Relaxed structures: Pm-3m SrTiO3(110) on P-4m2 Si3Ge(112) [diamond structure (110)]

2 cells of SrTiO3(110) on 1 of Si3Ge(112), with [1-10] along [1-10]; the film is strained by −0.6% and −0.9% in the plane and +0.6% along its normal. The learned potential PET-MAD placed the film on the substrate, for up to three pairs of terminations. DFT then relaxed up to 6 Å on each side of the interface, with the rest of the substrate held and the rest of the film rigid, and the same atoms of each slab alone.

The interface (12 Ge, 4 H, 42 O, 36 Si, 14 Sr and 14 Ti atoms), relaxed in r2SCAN+rVV10:
122
Lattice="5.4703 0 0 0 7.7543 0 0 0 56" pbc="T T F"
H 3.58 1.839 6.536
H 0.528 3.796 6.521
H 3.625 5.804 6.506
H 0.485 7.722 6.548
Si 1.407 3.798 7.729
Ge 2.717 5.775 7.746
Si 2.723 1.865 7.762
Si 1.353 7.719 7.765
Si 4.115 1.853 9.649
Ge 0.006 3.818 9.658
Si 4.096 5.774 9.685
Si 5.467 7.686 9.677
Ge 2.735 1.874 11.601
Si 1.366 3.836 11.624
Si 2.737 5.747 11.606
Si 1.374 7.663 11.582
Si 0 3.805 13.538
Si 4.103 5.724 13.519
Ge 0 7.682 13.538
Si 4.103 1.885 13.557
Si 2.735 1.875 15.476
Si 1.368 3.794 15.457
Ge 2.735 5.752 15.476
Si 1.368 7.71 15.496
Si 4.103 1.865 17.396
Ge 0 3.823 17.415
Si 4.103 5.781 17.434
Si 0 7.7 17.415
Si 1.368 7.69 19.334
Ge 2.735 1.893 19.354
Si 1.368 3.851 19.373
Si 2.735 5.77 19.354
Si 4.103 1.922 21.311
Si 0 3.841 21.292
Si 4.103 5.76 21.273
Ge 0 7.718 21.292
Si 2.735 1.911 23.231
Si 1.368 3.831 23.211
Ge 2.735 5.789 23.231
Si 1.368 7.746 23.25
Si 4.098 1.888 25.171
Ge 0.004 3.841 25.16
Si 4.107 5.802 25.208
Si 0.002 7.726 25.16
Ge 2.72 1.9 27.125
Si 1.355 3.868 27.141
Si 2.716 5.79 27.113
Si 1.338 7.698 27.1
Si 4.203 1.91 29.024
Si 4.153 5.769 29.004
Si 0.084 3.861 29.084
Ge 0.128 7.698 29.131
O 3.35 1.903 30.506
O 3.331 5.763 30.504
Sr 2.021 3.832 31.687
Sr 2.034 7.706 31.701
Ti 4.637 1.892 31.983
O 4.683 3.827 32.026
Ti 4.637 5.768 31.967
O 4.667 7.707 32.028
O 0.845 1.887 32.875
O 0.837 5.771 32.879
O 3.462 1.893 33.349
O 3.458 5.762 33.335
O 1.861 3.828 34.545
O 1.868 7.705 34.545
Ti 1.861 1.892 34.572
Ti 1.862 5.768 34.568
Sr 4.579 3.832 34.658
Sr 4.579 7.702 34.657
O 0.428 1.888 35.839
O 0.433 5.768 35.842
O 3.167 1.891 35.996
O 3.172 5.766 35.991
Ti 4.593 1.89 37.343
Sr 1.858 3.829 37.343
O 4.593 3.829 37.343
Ti 4.593 5.767 37.343
Sr 1.858 7.706 37.343
O 4.593 7.706 37.343
O 0.491 1.89 38.731
O 3.226 1.89 38.731
O 0.491 5.767 38.731
O 3.226 5.767 38.731
Ti 1.858 1.89 40.118
O 1.858 3.829 40.118
Sr 4.593 3.829 40.118
Ti 1.858 5.767 40.118
O 1.858 7.706 40.118
Sr 4.593 7.706 40.118
O 0.491 1.89 41.506
O 3.226 1.89 41.506
O 0.491 5.767 41.506
O 3.226 5.767 41.506
Ti 4.593 1.89 42.894
Sr 1.858 3.829 42.894
O 4.593 3.829 42.894
Ti 4.593 5.767 42.894
Sr 1.858 7.706 42.894
O 4.593 7.706 42.894
O 0.491 1.89 44.281
O 3.226 1.89 44.281
O 0.491 5.767 44.281
O 3.226 5.767 44.281
Sr 4.566 3.828 45.631
Sr 4.566 7.705 45.631
Ti 1.797 1.89 45.68
O 1.874 3.83 45.671
Ti 1.797 5.767 45.68
O 1.874 7.707 45.671
O 3.39 1.889 46.922
O 3.39 5.766 46.922
O 0.646 1.892 47.16
O 0.646 5.769 47.16
Sr 1.784 3.831 48.409
Sr 1.784 7.708 48.409
Ti 4.324 1.892 48.476
Ti 4.324 5.769 48.476
O 4.756 3.83 48.616
O 4.756 7.707 48.616
O 2.918 1.89 49.505
O 2.918 5.767 49.505

The strained slab of Pm-3m SrTiO3(110) alone (42 O, 14 Sr and 14 Ti atoms), relaxed in r2SCAN+rVV10:
70
Lattice="5.4703 0 0 0 7.7543 0 0 0 32" pbc="T T F"
O 3.008 1.887 6.632
O 3.008 5.765 6.632
O 4.829 3.826 7.532
O 4.83 7.703 7.531
Ti 4.413 1.887 7.662
Sr 1.868 3.826 7.693
Ti 4.413 5.765 7.662
Sr 1.868 7.703 7.694
O 0.736 1.887 8.93
O 0.736 5.764 8.93
O 3.481 1.886 9.222
O 3.481 5.765 9.222
Ti 1.864 1.889 10.43
O 1.948 3.825 10.438
Ti 1.864 5.766 10.43
O 1.946 7.703 10.439
Sr 4.638 3.826 10.485
Sr 4.638 7.703 10.486
O 0.516 1.887 11.778
O 0.516 5.763 11.778
O 3.252 1.887 11.885
O 3.252 5.764 11.885
Ti 4.633 1.887 13.217
Sr 1.898 3.825 13.217
O 4.633 3.825 13.217
Ti 4.633 5.764 13.217
Sr 1.898 7.702 13.217
O 4.633 7.702 13.217
O 0.531 1.887 14.604
O 3.266 1.887 14.604
O 0.531 5.764 14.604
O 3.266 5.764 14.604
Ti 1.898 1.887 15.992
O 1.898 3.825 15.992
Sr 4.633 3.825 15.992
Ti 1.898 5.764 15.992
O 1.898 7.702 15.992
Sr 4.633 7.702 15.992
O 0.531 1.887 17.38
O 3.266 1.887 17.38
O 0.531 5.764 17.38
O 3.266 5.764 17.38
Ti 4.633 1.887 18.767
Sr 1.898 3.825 18.767
O 4.633 3.825 18.767
Ti 4.633 5.764 18.767
Sr 1.898 7.702 18.767
O 4.633 7.702 18.767
O 0.531 1.887 20.155
O 3.266 1.887 20.155
O 0.531 5.764 20.155
O 3.266 5.764 20.155
O 1.914 3.826 21.544
Sr 4.606 3.825 21.505
O 1.914 7.704 21.544
Sr 4.606 7.702 21.505
Ti 1.837 1.887 21.554
Ti 1.837 5.764 21.554
O 3.43 1.886 22.796
O 3.43 5.763 22.796
O 0.686 1.888 23.034
O 0.686 5.766 23.034
Ti 4.364 1.889 24.349
Sr 1.824 3.827 24.283
Ti 4.364 5.766 24.349
Sr 1.824 7.705 24.283
O 4.796 3.827 24.49
O 4.796 7.704 24.49
O 2.958 1.887 25.378
O 2.958 5.764 25.378
